Relaxed structures: LaOCl on MoSTe

In the stack, the two sheets are strained by up to about 3% to share a cell.

The stack (Cl22La22Mo18O22S18Te18), relaxed in r2SCAN+rVV10:
120
Lattice="8.8942 0 0 3.6841 19.6871 0 0 0 26.3718" pbc="T T F"
S 6.987 0.365 7
S 1.261 1.459 6.999
S 4.431 2.552 6.998
S 7.602 3.646 6.998
S 1.878 4.741 6.998
S 5.047 5.837 6.999
S 8.216 6.931 7
S 2.491 8.024 7.003
S 5.661 9.114 7.004
S 8.831 10.205 7.002
S 3.106 11.299 7
S 6.274 12.396 6.996
S 9.442 13.493 6.994
S 3.718 14.588 6.996
S 6.889 15.681 6.999
S 10.059 16.773 7.002
S 4.334 17.864 7.003
S 7.503 18.957 7.002
Mo 8.891 -0.002 8.469
Mo 3.166 1.093 8.468
Mo 6.335 2.189 8.468
Mo 9.505 3.283 8.468
Mo 3.782 4.374 8.466
Mo 6.953 5.467 8.466
Mo 1.227 6.562 8.469
Mo 4.395 7.656 8.473
Mo 7.564 8.75 8.476
Mo 10.734 9.843 8.476
Mo 5.01 10.937 8.47
Mo 8.18 12.028 8.462
Mo 2.455 13.122 8.459
Mo 5.624 14.219 8.462
Mo 8.792 15.314 8.468
Mo 11.962 16.406 8.473
Mo 6.238 17.499 8.475
Mo 9.407 18.593 8.473
Te 9.446 13.487 10.343
Te 6.984 0.372 10.358
Te 1.256 1.462 10.355
Te 4.425 2.551 10.359
Te 7.6 3.645 10.362
Te 1.881 4.739 10.36
Te 5.052 5.829 10.358
Te 8.217 6.922 10.361
Te 2.488 8.019 10.366
Te 5.655 9.116 10.37
Te 8.826 10.212 10.369
Te 3.106 11.309 10.363
Te 6.279 12.401 10.351
Te 3.716 14.574 10.351
Te 6.885 15.67 10.363
Te 10.056 16.768 10.369
Te 4.333 17.866 10.37
Te 7.502 18.963 10.366
Cl 2.104 1.062 13.982
Cl 5.67 2.855 13.974
Cl 9.229 4.644 13.971
Cl 3.901 6.436 13.975
Cl 7.478 8.227 13.973
Cl 2.15 10.011 13.972
Cl 5.713 11.797 13.984
Cl 9.288 13.594 13.993
Cl 3.968 15.391 13.984
Cl 7.534 17.174 13.973
Cl 11.106 18.956 13.979
La 4.756 0.169 15.414
La 8.326 1.96 15.416
La 3.001 3.75 15.414
La 6.57 5.539 15.415
La 10.14 7.329 15.415
La 4.815 9.118 15.414
La 8.385 10.906 15.415
La 3.058 12.697 15.417
La 6.628 14.489 15.415
La 10.197 16.278 15.415
La 4.872 18.067 15.414
O 0.31 0.17 16.671
O 6.542 1.065 16.669
O 3.879 1.96 16.671
O 1.217 2.855 16.67
O 7.447 3.75 16.672
O 4.786 4.644 16.67
O 2.123 5.538 16.671
O 8.355 6.433 16.67
O 5.692 7.329 16.67
O 3.03 8.224 16.67
O 9.262 9.118 16.672
O 6.6 10.013 16.67
O 3.937 10.908 16.671
O 10.168 11.802 16.671
O 7.506 12.698 16.67
O 4.842 13.594 16.669
O 11.075 14.488 16.672
O 8.412 15.382 16.671
O 5.751 16.276 16.671
O 11.981 17.172 16.671
O 9.319 18.067 16.671
O 6.658 18.961 16.671
La 2.095 1.064 17.934
La 5.664 2.855 17.934
La 9.233 4.645 17.934
La 3.908 6.434 17.934
La 7.477 8.223 17.934
La 2.153 10.013 17.936
La 5.721 11.804 17.932
La 9.29 13.593 17.934
La 3.965 15.383 17.934
La 7.534 17.172 17.934
La 11.103 18.963 17.934
Cl 4.757 0.17 19.366
Cl 8.324 1.96 19.365
Cl 3.001 3.749 19.366
Cl 6.57 5.54 19.366
Cl 10.138 7.33 19.367
Cl 4.815 9.117 19.365
Cl 8.383 10.908 19.366
Cl 3.059 12.698 19.366
Cl 6.627 14.487 19.367
Cl 10.198 16.277 19.366
Cl 4.874 18.068 19.366
